Relaxed structures: amorphous Zr51Ti32Ba17 oxide

A learned potential made each cell by melting and quenching, and DFT then relaxed it at 0 K.

A cell of the glass, with its volume free (Ba6O64Ti11Zr18), relaxed in r2SCAN+rVV10:
99
Lattice="11.0426 0 0 0 11.0426 0 0 0 11.0426" pbc="T T T"
O 0.788 6.379 0.032
O 2.309 0.235 0.198
O 0.228 3.878 0.188
Zr 6.949 4.091 0.391
O 4.849 4.342 0.669
O 2.512 8.549 0.663
O 4.742 10.978 0.678
Zr 9.939 2.41 0.921
Ba 7.138 10.789 0.952
O 10.872 9.008 1.127
O 6.774 5.92 1.17
O 0.099 0.632 1.372
O 2.71 2.941 1.379
Ti 3.668 9.727 1.432
Zr 4.842 6.34 1.629
O 6.22 2.499 1.694
O 8.538 3.915 1.786
O 2.736 6.136 1.844
Zr 1.294 4.625 1.852
Ti 4.484 3.135 2.048
Zr 1.102 7.744 1.997
Zr 1.847 1.247 2.19
O 8.734 1.302 2.164
O 4.809 8.483 2.161
O 0.237 2.858 2.577
O 0.114 6.076 2.64
Ba 8.605 6.58 2.61
O 2.706 10.473 2.755
O 7.415 9.126 2.983
Zr 7.683 2.609 3.314
O 4.685 4.436 3.298
Ba 9.938 10.374 3.324
O 3.74 1.992 3.561
O 5.748 6.773 3.776
O 1.235 8.519 3.844
O 1.836 4.17 3.865
Ti 5.934 8.734 3.882
O 1.055 0.834 4.11
O 6.663 1.126 4.139
O 7.303 4.42 4.383
O 4.634 10.04 4.443
O 9.294 2.79 4.59
Zr 0.334 2.74 4.737
Ti 3.396 3.622 4.81
Zr 2.355 10.01 4.894
Ti 5.713 5.339 5
Zr 5.017 0.93 5.217
O 9.002 6.354 5.42
O 6.695 8.432 5.528
Ti 8.952 4.461 5.593
O 3.863 5.282 5.577
O 9.58 9.622 5.632
O 4.913 2.931 5.748
O 10.745 4.429 5.748
Ba 1.363 6.445 5.786
O 2.084 3.024 6.048
O 3.025 0.533 6.122
O 3.016 8.693 6.231
Zr 8.509 8.11 6.312
O 0.902 9.779 6.522
O 10.865 1.376 6.573
O 6.345 5.598 6.658
O 5.803 0.237 6.957
O 8.42 3.933 7.268
Zr 1.727 1.502 7.421
Zr 10.116 10.573 7.395
Ba 5.207 8.339 7.616
O 8.026 9.849 7.561
O 9.94 8.236 7.94
Ti 2.073 9.203 7.939
O 8.559 1.189 8.012
Ba 4.515 4.048 8.16
O 7.595 7.315 8.15
Ti 6.92 0.309 8.325
Ti 7.765 5.457 8.323
O 2.92 7.464 8.297
O 0.526 3.153 8.491
O 0.694 5.959 8.468
O 0.945 10.972 8.622
O 3.52 10.097 8.723
Zr 9.543 2.742 8.793
O 3.061 2.021 8.856
O 9.343 5.284 9.248
Ti 8.232 8.862 9.279
O 5.841 1.314 9.489
O 6.607 4.77 9.468
O 1.066 8.612 9.548
Ti 0.988 4.554 9.597
Zr 10.528 7.163 9.617
O 6.686 9.83 9.608
O 9.597 10.109 9.631
Zr 3.935 0.583 9.891
O 2.704 4.893 9.875
O 10.418 1.425 10.189
Zr 2.661 7.01 10.199
O 8.422 2.907 10.463
O 8.789 7.715 10.575
Zr 0.332 10.573 10.65
O 4.541 7.025 10.807

A cell of the glass, with its volume free (Ba6O64Ti11Zr18), relaxed in r2SCAN+rVV10:
99
Lattice="11.1135 0 0 0 11.1135 0 0 0 11.1135" pbc="T T T"
Zr 7.93 1.668 0.079
O 9.536 3.058 0.11
O 4.852 3.596 0.15
Zr 2.161 8.577 0.084
Zr 2.154 0.851 0.162
Ti 3.866 5.387 0.221
O 3.68 7.329 0.446
O 3.107 10.261 0.507
O 9.526 7.189 0.802
O 6.522 8.127 0.926
O 8.69 10.955 0.905
O 0.261 0.452 1.184
Zr 8.435 8.861 1.206
Ba 5.367 10.646 1.506
O 6.664 2.018 1.614
O 3.304 1.574 1.737
O 0.897 8.687 1.699
O 4.017 5.1 2.023
Zr 5.084 3.306 2.191
O 0.996 5.519 2.247
Ba 10.885 3.29 2.323
Zr 10.813 6.872 2.547
O 9.782 8.98 2.818
O 7.277 9.262 2.926
Zr 0.335 10.359 2.93
O 9.335 5.528 2.991
O 6.402 4.512 3.086
O 2.457 10.446 3.141
Ba 5.366 7.09 3.317
Ti 2.793 1.201 3.584
O 1.027 1.36 3.702
O 3.742 2.943 3.838
O 8.928 2.893 3.848
O 9.485 0.143 4.015
Zr 8.047 4.722 4.23
Ti 8.508 9.676 4.197
O 4.706 9.464 4.301
O 5.774 1.339 4.35
O 2.882 7.679 4.375
O 0.043 6.983 4.534
Ba 2.221 5.217 4.58
Zr 7.806 1.512 4.713
Ti 2.674 9.334 4.771
O 0.707 9.6 4.845
O 7.267 6.469 5.137
O 3.559 0.549 5.18
O 7.211 10.602 5.237
Ti 5.293 10.775 5.307
O 0.173 3.796 5.524
O 6.928 3.277 5.551
O 8.959 8.637 5.603
Zr 4.707 2.762 5.718
O 4.582 4.772 5.952
Ba 11.053 1.139 6.059
Zr 10.765 8.032 6.154
O 8.904 4.906 6.327
O 2.843 2.708 6.495
O 8.475 1.427 6.608
O 2.65 9.322 6.705
Ti 10.676 4.591 6.9
Ti 7.643 6.524 6.892
O 0.444 6.303 7.115
O 5.257 10.261 7.056
O 5.88 7.325 7.31
Zr 7.746 3.15 7.51
O 11.073 9.576 7.542
O 5.763 2.176 7.556
O 9.176 7.308 7.723
O 6.893 5.053 7.805
Zr 4.874 5.442 7.814
O 1.643 0.689 7.893
Zr 4.31 8.666 7.864
O 3.241 6.687 7.959
O 9.81 3.209 8.089
Ba 7.738 10.236 8.089
O 1.045 4.084 8.203
Ti 1.537 10.061 8.246
Zr 2.388 2.558 8.4
O 4.025 3.799 8.675
Zr 1.548 5.991 8.914
O 2.874 9.101 9.217
O 5.564 8.959 9.48
Zr 5.342 2.345 9.616
O 7.339 2.939 9.568
O 9.447 0.839 9.677
O 3.483 1.408 9.809
Ti 10.576 3.394 9.79
O 10.555 5.279 9.76
O 7.695 7.125 9.828
Zr 9.716 7.154 9.845
O 0.737 7.572 9.885
O 5.158 5.921 9.973
O 0.928 10.443 10.124
O 0.974 2.371 10.207
O 6.342 0.691 10.336
O 9.447 9.225 10.322
Ti 6.053 7.496 10.387
O 2.311 5.069 10.53
Ti 10.277 10.841 10.741

A cell of the glass, with its volume free (Ba6O66Ti12Zr18), relaxed in r2SCAN+rVV10:
102
Lattice="10.9907 0 0 0 10.9907 0 0 0 10.9907" pbc="T T T"
O 6.675 7.213 0.244
O 4.168 6.158 0.273
O 9.433 6.891 0.291
O 5.059 3.598 0.38
O 10.163 4.405 0.561
O 7.605 2.322 1.203
O 8.753 10.49 1.16
O 7.308 4.815 1.288
Ti 8.018 6.595 1.371
O 3.935 8.73 1.433
O 2.415 10.918 1.409
O 5.277 1.317 1.456
O 10.971 8.449 1.52
Ti 1.898 9.008 1.541
O 6.24 9.908 1.506
Ti 4.374 10.596 1.549
O 1.73 4.586 1.599
Zr 0.21 6.153 1.606
Zr 1.998 2.465 1.745
O 10.95 2.155 1.802
O 2.074 7.123 1.99
Zr 3.567 5.541 2.138
Zr 9.157 3.575 2.177
Zr 7.226 0.59 2.345
Zr 5.906 3.297 2.311
Ti 9.476 9.465 2.42
O 8.231 8.023 2.479
O 9.365 5.693 2.64
O 3.693 3.45 2.66
O 8.882 1.681 3.209
O 5.464 5.208 3.152
O 10.661 10.584 3.276
O 1.914 9.36 3.433
O 4.427 10.619 3.416
Ti 10.752 1.359 3.628
O 1.705 1.567 3.681
O 6.371 1.789 3.712
O 7.641 3.918 3.704
O 8.106 10.177 3.772
O 10.425 3.678 3.883
O 0.484 6.328 3.862
Ba 5.863 8.341 3.85
O 3.495 6.442 3.983
Zr 1.992 7.602 4.355
Zr 2.819 10.92 4.62
Zr 9.614 5.521 4.75
Ti 6.309 4.991 4.883
Ba 2.078 4.178 4.986
O 7.601 6.228 5.035
Zr 8.022 2.337 5.105
O 9.898 1.207 5.328
O 3.317 9.161 5.733
Ti 8.336 10.202 5.679
O 9.771 7.49 5.771
O 3.784 1.154 5.887
O 6.343 3.34 5.968
O 1.334 0.105 6.129
O 7.382 0.669 6.098
O 8.916 3.992 6.099
O 7.062 9.051 6.12
O 5.199 5.522 6.171
O 1.684 7.292 6.328
O 0.013 5.298 6.448
O 0.816 2.623 6.597
Ti 10.747 0.642 6.992
Ti 10.92 7.109 7.043
O 9.685 10.173 6.977
Ti 10.365 3.529 7.253
O 3.153 3.671 7.29
Zr 2.554 1.614 7.386
Ti 2.465 8.765 7.466
Ba 5.469 10.641 7.472
Zr 5.155 3.853 7.559
Ba 7.378 7.057 7.684
O 9.537 1.963 7.766
O 0.71 8.602 8.202
O 2.907 10.431 8.241
O 0.938 1.018 8.626
O 4.26 1.848 8.634
O 9.933 6.81 8.6
O 3.377 7.683 8.557
O 5.163 5.487 8.798
O 10.801 4.129 8.941
O 6.36 3.213 9.194
O 5.803 8.779 9.375
O 8.11 5.165 9.586
Ba 2.384 4.733 9.654
O 8.878 9.05 9.748
Ti 9.854 5.39 9.937
O 6.92 0.386 9.994
Zr 2.095 0.049 10.141
Zr 10.79 8.416 10.08
Ba 9.594 1.421 10.284
Zr 5.411 1.714 10.333
Zr 6.22 4.974 10.411
Zr 4.195 8.041 10.394
O 0.668 6.451 10.556
O 2.195 8.835 10.632
O 0.246 10.367 10.591
O 4.253 10.811 10.581
Zr 7.211 9.46 10.67
O 2.335 2.07 10.837

A cell of the glass, with its volume free (Ba6O64Ti11Zr18), relaxed in r2SCAN+rVV10:
99
Lattice="11.1021 0 0 0 11.1021 0 0 0 11.1021" pbc="T T T"
Ba 6.892 4.15 0.081
O 1.422 3.96 0.228
O 0.618 8.604 0.235
O 6.601 9.664 0.191
Ba 4.079 9.21 0.396
O 10.164 10.937 0.42
O 8.676 7.677 0.451
Ti 6.841 0.328 0.695
Ti 0.894 10.561 0.791
O 9.821 2.604 0.898
Zr 10.772 4.347 1.139
O 10.867 6.478 1.148
O 5.264 0.654 1.394
Ba 3.139 2.152 1.43
O 2.434 6.499 1.406
Ti 9.926 1.024 1.778
Ti 1.058 7.73 1.877
O 7.992 0.726 2.036
O 0.733 0.897 1.956
O 8.893 4.97 1.989
O 1.945 9.505 2.083
Zr 8.905 7.022 2.321
O 4.274 4.658 2.478
O 6.691 3.625 2.785
O 0.735 4.823 2.921
O 6.737 6.491 2.855
O 10.645 8.125 2.965
O 4.727 8.97 3.14
Zr 2.694 5.513 3.283
Ti 5.696 5.159 3.523
O 8.191 8.622 3.624
O 9.97 0.214 3.662
O 10.051 2.939 3.788
Zr 8.342 4.088 3.811
O 2.201 7.517 3.767
Ba 6.151 0.969 3.949
Zr 2.992 9.608 3.86
O 3.45 0.49 4.042
O 2.499 3.25 4.005
O 9.052 5.973 4.301
Zr 6.317 8.296 4.403
Zr 10.043 9.433 4.419
O 4.455 6.317 4.523
Zr 0.616 3.802 4.707
O 6.614 4.607 5.106
O 0.935 9.738 5.126
O 6.129 9.932 5.328
Zr 9.755 1.354 5.388
O 8.09 2.528 5.36
O 2.012 5.48 5.376
O 0.6 1.842 5.492
Zr 2.811 1.816 5.457
Ti 3.048 7.051 5.7
O 3.371 8.92 5.755
O 8.962 10.625 5.791
O 10.634 4.856 6.056
O 7.107 7.277 6.131
O 4.603 2.561 6.175
Zr 9.126 6.477 6.216
O 9.839 8.346 6.227
O 2.533 0.215 6.8
O 2.09 3.362 6.83
Zr 6.81 3.436 6.841
Ti 1.754 9.67 6.841
O 1.658 7.362 7.033
O 4.161 6.849 7.226
O 8.005 5.168 7.325
O 6.714 1.477 7.491
Zr 1.03 5.287 7.542
Ba 5.061 10.595 7.592
O 9.618 1.021 7.716
Zr 9.522 9.95 7.657
Ti 3.783 3.483 7.805
Zr 6.175 6.539 7.851
O 5.473 4.481 7.952
O 0.382 10.092 7.96
O 10.241 6.234 8.127
O 11.021 3.802 8.514
O 2.925 9.18 8.526
O 2.802 4.96 8.623
Ti 2.924 7.423 8.645
O 6.047 8.434 8.564
Ti 7.974 1.271 8.733
O 8.179 3.193 8.682
Ti 9.444 4.591 8.746
Ba 1.088 1.478 8.819
O 3.666 2.13 8.82
O 7.889 10.456 8.832
O 9.429 8.464 9.136
O 1.291 6.627 9.516
O 7.208 6.433 9.58
Zr 7.539 8.484 9.957
O 3.935 7.015 10.098
Zr 10.541 7.171 10.253
O 7.172 1.486 10.418
O 9.738 5.132 10.468
Zr 2.913 5.258 10.733
O 2.153 0.076 10.865
O 4.334 4.062 10.977

A cell of the glass, with its volume free (Ba6O64Ti11Zr18), relaxed in r2SCAN+rVV10:
99
Lattice="11.201 0 0 0 11.201 0 0 0 11.201" pbc="T T T"
Ti 1.402 1.97 0.02
O 5.427 3.275 0.231
O 2.828 8.766 0.172
O 9.959 0.102 0.557
Zr 3.678 4.154 0.633
O 6.357 7.721 0.798
Ba 4.04 10.899 1.243
O 2.849 2.218 1.295
O 8.68 3.376 1.338
Zr 8.938 5.476 1.3
Zr 8.012 8.911 1.271
O 9.263 7.516 1.406
O 0.358 1.844 1.593
Ti 0.922 6.031 1.765
O 4.748 5.548 1.906
O 2.099 4.621 2.075
O 1.16 10.026 2.114
O 10.637 5.292 2.43
Ti 5.984 6.813 2.356
Zr 10.873 11.17 2.568
O 7.409 5.708 2.708
O 8.995 10.167 2.698
Ba 6.396 2.994 2.829
O 1.442 7.277 2.987
O 6.817 8.779 3.004
O 5.262 0.833 3.082
Zr 1.739 2.675 3.122
O 3.799 9.77 3.619
O 2.073 0.781 3.813
O 3.611 2.838 3.853
Zr 1.863 9.101 3.928
O 10.806 1.555 4.047
O 5.635 6.861 4.239
Ba 3.46 5.438 4.309
Ti 8.167 9.311 4.265
O 0.091 10.206 4.466
Zr 4.092 0.853 4.558
O 7.705 1.501 4.593
O 9.393 8.119 4.623
O 8.561 4.329 4.654
O 1.217 3.939 4.857
Ti 7.118 5.609 4.982
Zr 9.274 2.502 5.106
O 3.125 7.79 5.095
Zr 4.965 8.791 5.117
Ba 10.589 5.921 5.379
O 5.862 4.493 5.472
O 6.962 8.568 5.633
O 8.68 10.521 5.625
Zr 0.892 0.569 5.673
O 5.445 10.771 5.653
O 0.719 8.087 5.922
O 2.449 10.281 5.867
O 5.307 1.984 6.138
Zr 10.339 9.305 6.261
Zr 7.118 0.592 6.432
O 2.459 1.73 6.415
O 11.089 2.3 6.494
O 7.796 6.241 6.498
Ti 1.731 3.394 6.56
O 3.357 4.302 6.72
O 8.587 2.046 6.955
Zr 2.471 8.309 7.034
Ti 4.999 3.532 7.062
O 4.533 8.499 7.096
O 0.041 10.775 7.18
Ti 7.55 8.229 7.394
O 9.345 8.189 7.606
O 9.663 4.648 7.724
O 7.233 10.032 7.9
Ba 3.875 0.247 8.068
O 0.926 3.946 8.135
O 6.402 4.286 8.247
O 2.118 6.691 8.176
Zr 10.131 2.769 8.289
O 6.484 1.101 8.417
O 4.514 2.742 8.679
Zr 8.061 5.383 8.659
O 7 7.181 8.745
O 2.482 9.427 8.759
O 9.454 0.659 9.207
O 8.389 3.178 9.573
Zr 1.696 5.318 9.553
Ti 6.945 10.9 9.614
Zr 6.298 2.736 9.701
Ba 4.705 7.731 9.813
O 11.161 9.199 10.143
O 5.373 10.381 10.137
O 10.942 2.521 10.239
Ti 9.842 10.405 10.158
O 3.503 5.554 10.42
Ti 1.73 9.649 10.377
O 2.179 3.461 10.476
O 8.171 9.658 10.521
O 1.963 0.345 10.559
O 8.523 5.616 10.591
O 7.267 1.164 10.911
O 0.672 6.039 11.133
Zr 9.169 2.024 11.195

A cell of the glass, with its volume free (Ba6O66Ti12Zr18), relaxed in r2SCAN+rVV10:
102
Lattice="11.1747 0 0 0 11.1747 0 0 0 11.1747" pbc="T T T"
Zr 6.223 4.483 0.102
O 0.458 6.909 0.137
Zr 8.219 9.953 0.147
O 2.262 8.708 0.404
Zr 2.805 3.016 0.495
Zr 10.855 4.788 0.556
O 9.946 2.854 0.69
O 6.557 10.976 0.806
Ba 5.07 8.234 0.904
Zr 0.255 9.241 0.921
O 9.387 6.017 1.029
O 3.809 1.161 1.075
O 9.798 10.637 1.303
O 6.459 6.024 1.365
O 1.223 2.214 1.504
O 3.231 6.405 1.454
O 6.377 3.173 1.643
O 7.828 8.618 1.731
Zr 10.627 1.193 2.032
O 1.009 10.841 2.092
Zr 8.074 6.723 2.278
O 3.189 3.593 2.48
O 8.57 1.585 2.611
O 0.318 4.678 2.589
O 0.085 8.36 2.664
O 4.532 10.043 2.656
Zr 2.94 0.171 2.764
Ti 7.587 2.989 2.954
O 8.645 4.541 3.186
Ti 1.619 3.221 3.345
O 10.906 2.529 3.692
Ba 7.705 10.567 3.728
Ba 2.064 6.654 3.763
O 2.312 9.669 3.843
O 10.412 0.128 3.855
Ti 10.226 4.32 4.078
Ti 0.261 9.648 4.073
O 1.978 1.485 4.175
O 4.62 7.64 4.19
O 7.838 6.979 4.305
Ti 4.279 9.424 4.44
O 4.124 0.37 4.614
O 6.953 2.759 4.657
O 9.625 9.14 4.658
O 1.778 4.169 4.855
O 10.569 5.8 5.007
Ba 4.462 3.486 5.192
O 0.638 8.16 5.305
O 5.952 9.472 5.355
Zr 10.677 1.318 5.479
Zr 6.263 7.41 5.569
O 9.845 3.299 5.709
Zr 9.708 7.506 5.694
O 0.693 10.643 5.789
Zr 2.555 0.401 5.951
O 8.78 0.902 6.219
O 5.32 5.787 6.237
O 3.285 9.579 6.165
Zr 7.857 2.935 6.574
O 7.988 7.723 6.763
O 0.991 1.801 6.891
O 2.653 7.02 7.088
Zr 1.522 8.687 7.072
O 3.672 1.566 7.179
O 6.005 2.89 7.342
Ba 0.736 4.545 7.327
O 8.296 4.792 7.339
O 10.789 7.463 7.505
Ba 5.246 10.648 7.692
O 5.618 7.963 7.751
O 3.494 4.413 7.917
Zr 4.28 6.274 7.999
Ti 8.914 0.29 8.112
O 7.794 10.034 8.063
O 10.585 11.021 8.147
O 2.232 10.551 8.168
O 8.539 2.178 8.352
Ti 7.29 8.265 8.495
Zr 4.391 2.768 8.652
Zr 1.053 1.044 8.868
Ti 8.179 5.222 9.044
O 8.54 7.048 9.203
O 1.313 8.329 9.16
O 6.352 5.523 9.379
O 10.897 2.425 9.468
Zr 10.573 7.313 9.542
O 10.227 5.226 9.645
O 5.551 1.349 9.713
O 2.604 2.096 9.738
O 3.681 6.841 9.901
Ti 2.365 9.691 9.981
O 8.775 0.54 10.181
Ti 9.223 2.325 10.182
O 6.908 8.845 10.189
O 4.196 10.185 10.275
O 7.967 3.817 10.386
O 1.099 10.841 10.53
O 9.931 8.895 10.619
O 4.483 3.757 10.652
Ti 5.086 0.395 11.142
O 1.69 4.685 11.074
Ti 2.373 6.575 11.165
